Relaxed structures: Pm-3m FeCo(110) on Fm-3m Fe3Si(110)

6 cells of FeCo(110) on 3 of Fe3Si(110), with [1-1-2] along [1-1-2]; the film is strained by −0.8% and −0.8% in the plane and +0.9% along its normal. The learned potential PET-MAD placed the film on the substrate, for up to three pairs of terminations. DFT then relaxed up to 6 Å on each side of the interface, with the rest of the substrate held and the rest of the film rigid, and the same atoms of each slab alone.

The interface (36 Co, 90 Fe and 18 Si atoms), relaxed in r2SCAN+rVV10:
144
Lattice="3.9658 5.6085 0 -7.9316 5.6085 0 0 0 35.84" pbc="T T F"
Fe 0 1.402 6.932
Fe -1.983 2.804 6.932
Fe 1.983 2.804 6.932
Fe -3.966 4.206 6.932
Fe 0 4.206 6.932
Si -5.949 5.609 6.932
Si -1.983 5.608 6.932
Si 1.983 5.608 6.932
Fe -3.966 7.011 6.932
Fe 0 7.011 6.932
Fe -1.983 8.413 6.932
Fe -3.966 9.815 6.932
Fe 0 0 8.915
Fe -1.983 1.402 8.915
Si -3.966 2.804 8.915
Si 0 2.804 8.915
Fe -5.949 4.206 8.915
Fe -1.983 4.206 8.915
Fe 1.983 4.206 8.915
Fe -3.966 5.608 8.915
Fe 0 5.608 8.915
Fe -5.949 7.011 8.915
Fe -1.983 7.011 8.915
Si -3.966 8.413 8.915
Fe 0 1.402 10.898
Fe -1.983 2.804 10.898
Fe 1.983 2.804 10.898
Fe -3.966 4.206 10.898
Fe 0 4.206 10.898
Si -5.949 5.609 10.898
Si -1.983 5.608 10.898
Si 1.983 5.608 10.898
Fe -3.966 7.011 10.898
Fe 0 7.011 10.898
Fe -1.983 8.413 10.898
Fe -3.966 9.815 10.898
Fe -0.005 0.01 12.879
Fe -1.984 1.416 12.878
Si -3.965 2.82 12.902
Si 0 2.805 12.904
Fe -1.984 4.211 12.878
Fe 1.983 4.193 12.878
Fe -3.966 5.609 12.883
Fe 0.005 5.599 12.879
Fe -5.949 7.007 12.878
Fe -1.973 7.014 12.889
Si -3.967 8.398 12.902
Fe -1.993 9.812 12.889
Si 1.983 5.609 14.837
Fe -0.004 1.422 14.889
Fe -1.988 2.81 14.86
Fe -3.965 4.237 14.882
Fe 0.004 4.189 14.889
Si -5.957 5.61 14.875
Si -1.975 5.609 14.875
Fe -3.966 6.982 14.881
Fe 0.009 7 14.854
Fe -5.943 8.409 14.86
Fe -1.982 8.413 14.878
Fe -3.974 9.828 14.854
Fe 0.043 5.599 16.796
Fe 3.928 5.62 16.796
Si -3.887 8.407 16.771
Si -0.075 8.419 16.772
Fe -2.039 1.465 16.903
Si 0.002 2.806 16.94
Fe 2.044 4.146 16.902
Fe -5.979 4.246 16.905
Fe -1.987 4.173 16.933
Fe -3.964 5.61 16.899
Fe -5.942 7.048 16.933
Fe -1.948 6.972 16.905
Fe -3.333 3.757 18.924
Fe 1.985 5.611 18.923
Co 0.01 7.015 18.907
Fe -4.598 7.467 18.924
Fe -1.981 8.415 18.896
Co -3.973 9.815 18.907
Fe 0.647 0.956 18.955
Co -1.306 2.357 19.013
Co 1.306 3.259 19.013
Fe -0.647 4.66 18.955
Co -5.287 5.177 19.015
Co -2.645 6.046 19.015
Fe -2.653 1.875 20.938
Fe -1.312 6.555 20.935
Fe -5.278 9.35 20.938
Fe -2.653 10.278 20.935
Co -0.665 0.47 20.967
Fe 0 2.809 20.989
Co -4.629 3.277 20.963
Co -1.985 4.207 20.971
Co 0.666 5.146 20.967
Fe -3.966 5.613 20.971
Co -5.946 7.019 20.971
Co -3.302 7.948 20.963
Fe 0.66 0.936 22.965
Co -1.327 2.34 22.972
Co 1.327 3.278 22.972
Fe -3.308 3.743 22.963
Fe -0.66 4.682 22.965
Co -5.293 5.144 22.969
Fe 1.983 5.613 22.963
Co -2.639 6.082 22.969
Co 0 7.015 22.967
Fe -4.624 7.483 22.963
Fe -1.983 8.417 22.959
Co -3.966 9.82 22.967
Co -0.661 0.472 24.969
Fe -2.644 1.874 24.969
Fe 0 2.809 24.969
Co -4.627 3.277 24.969
Fe 2.644 3.744 24.969
Co -1.983 4.211 24.969
Fe -6.61 4.679 24.969
Co 0.661 5.146 24.969
Fe -3.966 5.613 24.969
Fe -1.322 6.548 24.969
Co -5.949 7.016 24.969
Co -3.305 7.95 24.969
Fe 0.661 0.94 26.988
Co -1.322 2.342 26.988
Co 1.322 3.277 26.988
Fe -3.305 3.744 26.988
Fe -0.661 4.679 26.988
Co -5.288 5.146 26.988
Fe 1.983 5.613 26.988
Co -2.644 6.081 26.988
Co 0 7.016 26.988
Fe -4.627 7.483 26.988
Fe -1.983 8.418 26.988
Co -3.966 9.82 26.988
Co -0.661 0.472 29.006
Fe -2.644 1.874 29.006
Fe 0 2.809 29.006
Co -4.627 3.277 29.006
Fe 2.644 3.744 29.006
Co -1.983 4.211 29.006
Fe -6.61 4.679 29.006
Co 0.661 5.146 29.006
Fe -3.966 5.613 29.006
Fe -1.322 6.548 29.006
Co -5.949 7.016 29.006
Co -3.305 7.95 29.006

The strained slab of Pm-3m FeCo(110) alone (36 Co and 36 Fe atoms), relaxed in r2SCAN+rVV10:
72
Lattice="3.9658 5.6085 0 -7.9316 5.6085 0 0 0 24" pbc="T T F"
Fe -3.302 3.738 6.987
Fe -0.658 4.673 6.986
Fe 1.985 5.608 6.987
Fe -7.268 6.543 6.987
Fe -4.624 7.477 6.986
Fe -1.981 8.412 6.987
Co -1.319 2.336 7.075
Co 1.325 3.271 7.075
Co -5.285 5.141 7.075
Co -2.641 6.075 7.075
Co 0.003 7.01 7.075
Co -3.963 9.815 7.075
Co -0.658 0.467 9.004
Fe -2.641 1.869 8.983
Fe 0.003 2.804 8.983
Co -4.624 3.272 9.004
Co -1.98 4.206 9.004
Fe -6.607 4.673 8.983
Co 0.663 5.142 9.004
Fe -3.963 5.609 8.983
Fe -1.32 6.544 8.983
Co -5.946 7.011 9.004
Co -3.303 7.946 9.004
Fe -5.286 9.348 8.983
Co -1.318 2.336 11.012
Co 1.325 3.27 11.012
Fe -3.302 3.738 11.004
Fe -0.658 4.673 11.004
Co -5.284 5.14 11.012
Fe 1.985 5.608 11.004
Co -2.641 6.075 11.012
Fe -7.267 6.542 11.004
Co 0.002 7.01 11.012
Fe -4.624 7.477 11.004
Fe -1.98 8.412 11.004
Co -3.963 9.814 11.012
Co -0.658 0.467 13.009
Fe -2.641 1.869 13.009
Fe 0.003 2.803 13.009
Co -4.624 3.271 13.009
Co -1.98 4.205 13.009
Fe -6.607 4.673 13.009
Co 0.664 5.14 13.009
Fe -3.963 5.608 13.009
Fe -1.319 6.542 13.009
Co -5.946 7.01 13.009
Co -3.302 7.944 13.009
Fe -5.285 9.347 13.009
Co -1.319 2.336 15.027
Co 1.325 3.271 15.027
Fe -3.302 3.738 15.027
Fe -0.658 4.673 15.027
Co -5.285 5.14 15.027
Fe 1.986 5.608 15.027
Co -2.641 6.075 15.027
Fe -7.268 6.542 15.027
Co 0.003 7.01 15.027
Fe -4.624 7.477 15.027
Fe -1.98 8.412 15.027
Co -3.963 9.814 15.027
Co -0.658 0.467 17.045
Fe -2.641 1.869 17.045
Fe 0.003 2.803 17.045
Co -4.624 3.271 17.045
Co -1.98 4.205 17.045
Fe -6.607 4.673 17.045
Co 0.664 5.14 17.045
Fe -3.963 5.608 17.045
Fe -1.319 6.542 17.045
Co -5.946 7.01 17.045
Co -3.302 7.944 17.045
Fe -5.285 9.347 17.045
